Relaxed crystal structures

Ca2MnGaO5 (Ima2), relaxed in r2SCAN+U+rVV10:
{"group": "Ima2", "cell": {"a": 14.899, "b": 5.538, "c": 5.298}, "sites": [["Ca", "8c", 0.109, 0.0265, 0.49], ["Mn", "4a", 0, 0, 0.0013], ["Ga", "4b", 0.25, 0.9327, 0.9582], ["O", "8c", 0.9864, 0.2542, 0.2496], ["O", "8c", 0.1436, 0.0721, 0.0381], ["O", "4b", 0.25, 0.878, 0.6045]]}
